Relaxed structures: Ni3Sn4 with Pb on 1 of 12 Sn sites

The cell and atoms relaxed within their starting symmetry. The learned potential PET-MAD chose the sites of any additives.

The crystal (Ni9PbSn11), relaxed in r2SCAN:
21
Lattice="6.6115 0.0015 0.0142 1.6267 7.0603 0.0066 2.5093 1.8055 8.0734" pbc="T T T"
Ni 1.625 7.014 0.035
Sn 5.325 4.114 0.812
Ni 0.864 2.52 0.873
Sn 2.349 0.322 1.101
Sn 1.773 4.981 1.63
Sn 5.417 1.193 1.892
Ni 3.278 2.799 1.851
Ni 4.13 5.316 2.704
Sn 7.808 2.35 3.502
Ni 4.972 7.813 3.539
Sn 6.488 5.637 3.801
Sn 4.3 3.221 4.227
Ni 5.772 1.052 4.549
Sn 2.932 6.521 4.599
Ni 6.573 3.551 5.377
Ni 7.46 6.097 6.236
Sn 5.331 7.665 6.19
Pb 8.996 3.845 6.456
Sn 8.366 8.547 7.009
Sn 5.437 4.773 7.289
Ni 9.906 6.403 7.279
